Relaxed structures from a DFT study of the reaction PH3(g) + H* → PH2* + H2(g) (exchange with a surface group; the two bonds swap partners) at a surface Si atom on H-covered Si(001)-2×1

They can include metastable forms and reference structures, such as a clean host or a free molecule. Learned potentials proposed many of the starting structures, and made any amorphous part.

A slab (H51PSi112), relaxed in r2SCAN+rVV10 with the first 64 atoms held:
164
Lattice="15.3748 0 0 0 15.3748 0 0 0 27.5" pbc="T T F"
H 1.922 0.789 6
H 5.766 0.789 6
H 9.609 0.789 6
H 13.453 0.789 6
H 1.922 3.055 6
H 5.766 3.055 6
H 9.609 3.055 6
H 13.453 3.055 6
H 1.922 4.633 6
H 5.766 4.633 6
H 9.609 4.633 6
H 13.453 4.633 6
H 1.922 6.899 6
H 5.766 6.899 6
H 9.609 6.899 6
H 13.453 6.899 6
H 1.922 8.476 6
H 5.766 8.476 6
H 9.609 8.476 6
H 13.453 8.476 6
H 1.922 10.742 6
H 5.766 10.742 6
H 9.609 10.742 6
H 13.453 10.742 6
H 1.922 12.32 6
H 5.766 12.32 6
H 9.609 12.32 6
H 13.453 12.32 6
H 1.922 14.586 6
H 5.766 14.586 6
H 9.609 14.586 6
H 13.453 14.586 6
Si 1.922 1.922 6.968
Si 5.766 1.922 6.968
Si 9.609 1.922 6.968
Si 13.453 1.922 6.968
Si 1.922 5.766 6.968
Si 5.766 5.766 6.968
Si 9.609 5.766 6.968
Si 13.453 5.766 6.968
Si 1.922 9.609 6.968
Si 5.766 9.609 6.968
Si 9.609 9.609 6.968
Si 13.453 9.609 6.968
Si 1.922 13.453 6.968
Si 5.766 13.453 6.968
Si 9.609 13.453 6.968
Si 13.453 13.453 6.968
Si 0 1.922 8.327
Si 3.844 1.922 8.327
Si 7.687 1.922 8.327
Si 11.531 1.922 8.327
Si 0 5.766 8.327
Si 3.844 5.766 8.327
Si 7.687 5.766 8.327
Si 11.531 5.766 8.327
Si 0 9.609 8.327
Si 3.844 9.609 8.327
Si 7.687 9.609 8.327
Si 11.531 9.609 8.327
Si 0 13.453 8.327
Si 3.844 13.453 8.327
Si 7.687 13.453 8.327
Si 11.531 13.453 8.327
Si 3.876 0 9.682
Si 7.654 0.001 9.681
Si 11.565 0 9.684
Si 15.342 0 9.683
Si 3.876 3.843 9.683
Si 7.654 3.843 9.682
Si 11.565 3.843 9.684
Si 15.341 3.843 9.683
Si 3.875 7.688 9.684
Si 7.657 7.688 9.684
Si 11.566 7.688 9.686
Si 15.341 7.688 9.686
Si 3.874 11.531 9.684
Si 7.657 11.53 9.684
Si 11.565 11.53 9.686
Si 15.34 11.53 9.686
Si 1.922 0 10.957
Si 9.608 0.001 10.955
Si 1.921 3.843 10.956
Si 9.608 3.842 10.955
Si 1.92 7.69 10.96
Si 9.611 7.691 10.961
Si 1.92 11.528 10.96
Si 9.611 11.527 10.961
Si 5.765 0.002 11.121
Si 13.453 -0.001 11.126
Si 5.765 3.842 11.121
Si 13.453 3.844 11.126
Si 5.766 7.687 11.122
Si 13.453 7.692 11.132
Si 5.766 11.531 11.122
Si 13.453 11.526 11.132
Si 1.922 1.922 12.273
Si 9.609 1.922 12.272
Si 1.922 5.765 12.271
Si 9.606 5.764 12.268
Si 1.916 9.609 12.282
Si 9.619 9.609 12.286
Si 1.922 13.453 12.271
Si 9.606 13.455 12.268
Si 5.765 1.922 12.525
Si 13.453 1.922 12.528
Si 5.765 5.763 12.52
Si 13.454 5.767 12.528
Si 5.767 9.609 12.52
Si 13.453 9.609 12.547
Si 5.765 13.456 12.52
Si 13.454 13.451 12.528
Si 0.11 1.922 13.768
Si 3.735 1.922 13.765
Si 7.796 1.922 13.765
Si 11.421 1.922 13.767
Si 0.112 5.765 13.767
Si 3.738 5.763 13.761
Si 7.793 5.762 13.76
Si 11.418 5.762 13.76
Si 0.109 9.609 13.79
Si 3.74 9.609 13.761
Si 7.793 9.609 13.763
Si 11.426 9.609 13.799
Si 0.112 13.453 13.768
Si 3.738 13.456 13.761
Si 7.792 13.457 13.76
Si 11.418 13.457 13.76
Si 0.72 0 14.986
Si 3.128 0 14.984
Si 8.403 0 14.984
Si 10.811 0 14.984
Si 0.72 3.843 14.986
Si 3.128 3.844 14.984
Si 8.403 3.843 14.984
Si 10.811 3.844 14.984
Si 0.734 7.681 14.99
Si 3.139 7.685 14.98
Si 8.392 7.683 14.98
Si 10.798 7.673 14.987
Si 0.736 11.537 14.99
Si 3.141 11.533 14.979
Si 8.391 11.535 14.98
Si 10.796 11.546 14.987
H 0.186 -0.001 16.38
H 3.665 0 16.378
H 7.867 -0.001 16.377
H 0.186 3.843 16.38
H 3.665 3.845 16.378
H 7.867 3.844 16.377
H 11.347 3.848 16.378
H 11.307 7.62 16.388
H 0.225 7.654 16.392
H 3.676 7.684 16.374
H 7.857 7.68 16.374
H 3.678 11.535 16.373
H 7.855 11.537 16.374
H 0.232 11.563 16.393
H 11.302 11.6 16.39
H 11.347 15.37 16.378
P 13.279 9.667 17.357
H 12.017 9.599 18
H 13.723 10.759 18.147
H 13.868 8.697 18.21

A slab (H51PSi112), relaxed in r2SCAN+rVV10 with the first 64 atoms held:
164
Lattice="15.3748 0 0 0 15.3748 0 0 0 27.5" pbc="T T F"
H 1.922 0.789 6
H 5.766 0.789 6
H 9.609 0.789 6
H 13.453 0.789 6
H 1.922 3.055 6
H 5.766 3.055 6
H 9.609 3.055 6
H 13.453 3.055 6
H 1.922 4.633 6
H 5.766 4.633 6
H 9.609 4.633 6
H 13.453 4.633 6
H 1.922 6.899 6
H 5.766 6.899 6
H 9.609 6.899 6
H 13.453 6.899 6
H 1.922 8.476 6
H 5.766 8.476 6
H 9.609 8.476 6
H 13.453 8.476 6
H 1.922 10.742 6
H 5.766 10.742 6
H 9.609 10.742 6
H 13.453 10.742 6
H 1.922 12.32 6
H 5.766 12.32 6
H 9.609 12.32 6
H 13.453 12.32 6
H 1.922 14.586 6
H 5.766 14.586 6
H 9.609 14.586 6
H 13.453 14.586 6
Si 1.922 1.922 6.968
Si 5.766 1.922 6.968
Si 9.609 1.922 6.968
Si 13.453 1.922 6.968
Si 1.922 5.766 6.968
Si 5.766 5.766 6.968
Si 9.609 5.766 6.968
Si 13.453 5.766 6.968
Si 1.922 9.609 6.968
Si 5.766 9.609 6.968
Si 9.609 9.609 6.968
Si 13.453 9.609 6.968
Si 1.922 13.453 6.968
Si 5.766 13.453 6.968
Si 9.609 13.453 6.968
Si 13.453 13.453 6.968
Si 0 1.922 8.327
Si 3.844 1.922 8.327
Si 7.687 1.922 8.327
Si 11.531 1.922 8.327
Si 0 5.766 8.327
Si 3.844 5.766 8.327
Si 7.687 5.766 8.327
Si 11.531 5.766 8.327
Si 0 9.609 8.327
Si 3.844 9.609 8.327
Si 7.687 9.609 8.327
Si 11.531 9.609 8.327
Si 0 13.453 8.327
Si 3.844 13.453 8.327
Si 7.687 13.453 8.327
Si 11.531 13.453 8.327
Si 3.876 0 9.683
Si 7.654 0 9.682
Si 11.565 0.001 9.682
Si 15.343 0 9.683
Si 3.876 3.843 9.683
Si 7.654 3.843 9.683
Si 11.565 3.843 9.683
Si 15.343 3.844 9.683
Si 3.877 7.688 9.685
Si 7.656 7.688 9.685
Si 11.563 7.689 9.686
Si 15.341 7.688 9.685
Si 3.878 11.53 9.685
Si 7.656 11.53 9.685
Si 11.563 11.53 9.685
Si 15.341 11.531 9.685
Si 1.922 0 10.958
Si 9.61 0.002 10.953
Si 1.922 3.844 10.958
Si 9.61 3.842 10.953
Si 1.922 7.688 10.958
Si 9.609 7.692 10.963
Si 1.922 11.531 10.958
Si 9.609 11.527 10.962
Si 5.765 0.001 11.124
Si 13.454 0 11.124
Si 5.765 3.843 11.124
Si 13.454 3.844 11.124
Si 5.767 7.689 11.128
Si 13.452 7.69 11.128
Si 5.767 11.529 11.128
Si 13.452 11.529 11.128
Si 1.922 1.922 12.273
Si 9.608 1.922 12.271
Si 1.922 5.766 12.274
Si 9.611 5.763 12.267
Si 1.921 9.609 12.274
Si 9.608 9.609 12.291
Si 1.922 13.453 12.274
Si 9.612 13.455 12.266
Si 5.766 1.922 12.527
Si 13.454 1.922 12.525
Si 5.765 5.764 12.524
Si 13.453 5.765 12.525
Si 5.77 9.609 12.535
Si 13.447 9.61 12.535
Si 5.765 13.454 12.523
Si 13.453 13.453 12.525
Si 0.109 1.922 13.767
Si 3.735 1.922 13.767
Si 7.797 1.921 13.767
Si 11.422 1.922 13.761
Si 0.109 5.765 13.767
Si 3.735 5.765 13.767
Si 7.799 5.762 13.756
Si 11.422 5.766 13.761
Si 0.108 9.609 13.768
Si 3.734 9.609 13.768
Si 7.796 9.61 13.791
Si 11.419 9.61 13.789
Si 0.109 13.453 13.766
Si 3.735 13.453 13.766
Si 7.799 13.456 13.755
Si 11.422 13.453 13.76
Si 0.718 0 14.986
Si 3.126 0 14.986
Si 10.815 0 14.979
Si 0.718 3.844 14.986
Si 3.126 3.844 14.986
Si 8.407 3.845 14.982
Si 10.815 3.843 14.98
Si 0.718 7.687 14.987
Si 3.126 7.687 14.987
Si 8.405 7.673 14.992
Si 10.815 7.677 14.997
Si 0.718 11.532 14.987
Si 3.126 11.532 14.987
Si 8.405 11.548 14.992
Si 10.815 11.543 14.998
Si 8.407 15.373 14.982
H 0.183 0 16.38
H 3.661 0 16.38
H 11.354 0.006 16.371
H 0.183 3.843 16.38
H 3.661 3.844 16.38
H 7.872 3.85 16.377
H 11.354 3.837 16.372
H 7.846 7.623 16.376
H 11.365 7.646 16.384
H 0.183 7.685 16.381
H 3.662 7.687 16.381
H 0.183 11.533 16.381
H 3.662 11.533 16.381
H 7.843 11.598 16.374
H 11.367 11.576 16.383
H 7.873 15.363 16.377
P 9.31 9.604 18.158
H 7.939 9.631 18.522
H 9.617 8.54 19.046
H 9.67 10.609 19.094

A slab (H51PSi112), relaxed in r2SCAN+rVV10 with the first 64 atoms held:
164
Lattice="15.3748 0 0 0 15.3748 0 0 0 27.5" pbc="T T F"
H 1.922 0.789 6
H 5.766 0.789 6
H 9.609 0.789 6
H 13.453 0.789 6
H 1.922 3.055 6
H 5.766 3.055 6
H 9.609 3.055 6
H 13.453 3.055 6
H 1.922 4.633 6
H 5.766 4.633 6
H 9.609 4.633 6
H 13.453 4.633 6
H 1.922 6.899 6
H 5.766 6.899 6
H 9.609 6.899 6
H 13.453 6.899 6
H 1.922 8.476 6
H 5.766 8.476 6
H 9.609 8.476 6
H 13.453 8.476 6
H 1.922 10.742 6
H 5.766 10.742 6
H 9.609 10.742 6
H 13.453 10.742 6
H 1.922 12.32 6
H 5.766 12.32 6
H 9.609 12.32 6
H 13.453 12.32 6
H 1.922 14.586 6
H 5.766 14.586 6
H 9.609 14.586 6
H 13.453 14.586 6
Si 1.922 1.922 6.968
Si 5.766 1.922 6.968
Si 9.609 1.922 6.968
Si 13.453 1.922 6.968
Si 1.922 5.766 6.968
Si 5.766 5.766 6.968
Si 9.609 5.766 6.968
Si 13.453 5.766 6.968
Si 1.922 9.609 6.968
Si 5.766 9.609 6.968
Si 9.609 9.609 6.968
Si 13.453 9.609 6.968
Si 1.922 13.453 6.968
Si 5.766 13.453 6.968
Si 9.609 13.453 6.968
Si 13.453 13.453 6.968
Si 0 1.922 8.327
Si 3.844 1.922 8.327
Si 7.687 1.922 8.327
Si 11.531 1.922 8.327
Si 0 5.766 8.327
Si 3.844 5.766 8.327
Si 7.687 5.766 8.327
Si 11.531 5.766 8.327
Si 0 9.609 8.327
Si 3.844 9.609 8.327
Si 7.687 9.609 8.327
Si 11.531 9.609 8.327
Si 0 13.453 8.327
Si 3.844 13.453 8.327
Si 7.687 13.453 8.327
Si 11.531 13.453 8.327
Si 3.876 0 9.683
Si 7.654 0 9.682
Si 11.566 -0.001 9.682
Si 15.343 0 9.683
Si 3.877 3.844 9.685
Si 7.656 3.845 9.685
Si 11.563 3.845 9.686
Si 15.341 3.844 9.685
Si 3.877 7.687 9.685
Si 7.655 7.686 9.685
Si 11.563 7.686 9.686
Si 15.341 7.687 9.685
Si 3.876 11.531 9.683
Si 7.654 11.532 9.682
Si 11.565 11.532 9.682
Si 15.342 11.531 9.683
Si 1.922 0 10.958
Si 1.922 3.844 10.958
Si 9.609 3.848 10.963
Si 1.922 7.687 10.958
Si 9.609 7.683 10.963
Si 1.922 11.531 10.958
Si 9.61 11.533 10.953
Si 9.61 15.372 10.953
Si 5.765 -0.001 11.123
Si 13.454 -0.001 11.124
Si 5.767 3.846 11.127
Si 13.452 3.845 11.128
Si 5.767 7.685 11.127
Si 13.452 7.686 11.128
Si 5.765 11.532 11.124
Si 13.454 11.531 11.124
Si 1.922 1.922 12.274
Si 9.611 1.919 12.265
Si 1.921 5.765 12.274
Si 9.608 5.766 12.291
Si 1.922 9.609 12.274
Si 9.61 9.612 12.266
Si 1.922 13.453 12.273
Si 9.61 13.453 12.271
Si 5.765 1.921 12.523
Si 13.453 1.921 12.525
Si 5.77 5.766 12.535
Si 13.447 5.766 12.535
Si 5.765 9.61 12.524
Si 13.453 9.61 12.525
Si 5.766 13.453 12.526
Si 13.453 13.453 12.526
Si 0.109 1.922 13.767
Si 3.735 1.922 13.767
Si 7.799 1.918 13.754
Si 11.421 1.921 13.76
Si 0.108 5.765 13.768
Si 3.734 5.766 13.768
Si 7.796 5.765 13.792
Si 11.42 5.766 13.79
Si 0.109 9.609 13.767
Si 3.735 9.609 13.766
Si 7.798 9.611 13.757
Si 11.421 9.609 13.76
Si 0.109 13.453 13.767
Si 3.735 13.453 13.766
Si 7.797 13.453 13.765
Si 11.422 13.452 13.765
Si 0.718 0 14.986
Si 3.126 0 14.986
Si 8.406 0.001 14.981
Si 10.813 0.001 14.982
Si 0.718 3.843 14.987
Si 3.126 3.843 14.986
Si 8.405 3.827 14.991
Si 10.814 3.832 14.996
Si 0.717 7.688 14.987
Si 3.126 7.688 14.986
Si 8.405 7.702 14.994
Si 10.815 7.7 14.998
Si 0.718 11.531 14.986
Si 3.126 11.531 14.986
Si 8.405 11.529 14.981
Si 10.813 11.529 14.981
H 0.183 -0.001 16.38
H 3.661 0 16.38
H 7.869 0.006 16.374
H 11.348 0.003 16.376
H 0.183 3.842 16.381
H 3.662 3.843 16.38
H 7.846 3.773 16.374
H 11.365 3.797 16.382
H 0.183 7.688 16.381
H 3.661 7.688 16.381
H 7.843 7.75 16.377
H 11.37 7.737 16.382
H 0.183 11.531 16.38
H 3.661 11.531 16.38
H 7.869 11.526 16.375
H 11.348 11.527 16.376
P 9.345 5.783 18.152
H 7.994 5.542 18.509
H 9.856 4.833 19.075
H 9.483 6.874 19.051

A slab (H49PSi112), relaxed in r2SCAN+rVV10 with the first 64 atoms held:
162
Lattice="15.3748 0 0 0 15.3748 0 0 0 27.5" pbc="T T F"
H 1.922 0.789 6
H 5.766 0.789 6
H 9.609 0.789 6
H 13.453 0.789 6
H 1.922 3.055 6
H 5.766 3.055 6
H 9.609 3.055 6
H 13.453 3.055 6
H 1.922 4.633 6
H 5.766 4.633 6
H 9.609 4.633 6
H 13.453 4.633 6
H 1.922 6.899 6
H 5.766 6.899 6
H 9.609 6.899 6
H 13.453 6.899 6
H 1.922 8.476 6
H 5.766 8.476 6
H 9.609 8.476 6
H 13.453 8.476 6
H 1.922 10.742 6
H 5.766 10.742 6
H 9.609 10.742 6
H 13.453 10.742 6
H 1.922 12.32 6
H 5.766 12.32 6
H 9.609 12.32 6
H 13.453 12.32 6
H 1.922 14.586 6
H 5.766 14.586 6
H 9.609 14.586 6
H 13.453 14.586 6
Si 1.922 1.922 6.968
Si 5.766 1.922 6.968
Si 9.609 1.922 6.968
Si 13.453 1.922 6.968
Si 1.922 5.766 6.968
Si 5.766 5.766 6.968
Si 9.609 5.766 6.968
Si 13.453 5.766 6.968
Si 1.922 9.609 6.968
Si 5.766 9.609 6.968
Si 9.609 9.609 6.968
Si 13.453 9.609 6.968
Si 1.922 13.453 6.968
Si 5.766 13.453 6.968
Si 9.609 13.453 6.968
Si 13.453 13.453 6.968
Si 0 1.922 8.327
Si 3.844 1.922 8.327
Si 7.687 1.922 8.327
Si 11.531 1.922 8.327
Si 0 5.766 8.327
Si 3.844 5.766 8.327
Si 7.687 5.766 8.327
Si 11.531 5.766 8.327
Si 0 9.609 8.327
Si 3.844 9.609 8.327
Si 7.687 9.609 8.327
Si 11.531 9.609 8.327
Si 0 13.453 8.327
Si 3.844 13.453 8.327
Si 7.687 13.453 8.327
Si 11.531 13.453 8.327
Si 3.876 0 9.684
Si 7.654 0 9.685
Si 11.564 0.001 9.684
Si 15.341 0 9.684
Si 3.877 3.844 9.682
Si 7.655 3.843 9.684
Si 11.564 3.844 9.683
Si 15.342 3.844 9.685
Si 3.875 7.687 9.685
Si 7.653 7.687 9.684
Si 11.564 7.688 9.684
Si 15.342 7.688 9.685
Si 3.878 11.53 9.684
Si 7.655 11.531 9.685
Si 11.565 11.532 9.683
Si 15.343 11.531 9.685
Si 1.922 -0.001 10.958
Si 9.609 0 10.959
Si 1.923 3.845 10.959
Si 9.61 3.842 10.956
Si 1.922 7.687 10.957
Si 9.609 7.687 10.956
Si 1.922 11.532 10.958
Si 9.61 11.532 10.957
Si 5.765 0 11.127
Si 13.453 0.001 11.126
Si 5.766 3.843 11.124
Si 13.452 3.844 11.126
Si 5.764 7.686 11.126
Si 13.452 7.688 11.127
Si 5.766 11.531 11.127
Si 13.453 11.533 11.126
Si 1.922 1.922 12.272
Si 9.609 1.923 12.274
Si 1.922 5.766 12.275
Si 9.61 5.765 12.269
Si 1.921 9.609 12.274
Si 9.611 9.609 12.27
Si 1.922 13.452 12.275
Si 9.61 13.453 12.274
Si 5.764 1.922 12.527
Si 13.453 1.922 12.527
Si 5.764 5.764 12.526
Si 13.45 5.765 12.528
Si 5.766 9.608 12.528
Si 13.452 9.611 12.527
Si 5.765 13.452 12.527
Si 13.452 13.453 12.527
Si 0.109 1.921 13.766
Si 3.733 1.922 13.767
Si 7.795 1.921 13.767
Si 11.421 1.923 13.768
Si 0.108 5.765 13.766
Si 3.734 5.766 13.769
Si 7.796 5.766 13.758
Si 11.42 5.767 13.768
Si 0.107 9.611 13.765
Si 3.735 9.609 13.768
Si 7.799 9.609 13.762
Si 11.419 9.611 13.768
Si 7.796 13.45 13.767
Si 0.11 13.453 13.767
Si 3.734 13.452 13.767
Si 11.421 13.452 13.766
Si 0.717 0 14.987
Si 3.126 0 14.986
Si 10.813 0 14.986
Si 0.717 3.844 14.987
Si 3.125 3.844 14.988
Si 8.404 3.846 14.982
Si 10.812 3.845 14.986
Si 0.713 7.688 14.984
Si 3.121 7.688 14.987
Si 8.395 7.686 14.99
Si 10.805 7.689 14.984
Si 0.719 11.531 14.987
Si 3.126 11.531 14.988
Si 8.404 11.53 14.989
Si 10.812 11.53 14.989
Si 8.404 15.373 14.986
H 0.184 0.001 16.382
H 3.661 -0.001 16.38
H 11.349 0.003 16.379
H 0.182 3.845 16.381
H 3.663 3.846 16.381
H 7.868 3.845 16.376
H 11.344 3.846 16.381
H 0.181 7.687 16.379
H 3.648 7.687 16.384
H 11.33 7.688 16.383
H 0.184 11.531 16.381
H 3.664 11.531 16.381
H 7.864 11.534 16.38
H 11.35 11.53 16.382
H 7.868 15.372 16.379
H 6.265 7.604 16.74
P 7.617 7.84 17.118
H 7.855 6.473 17.431
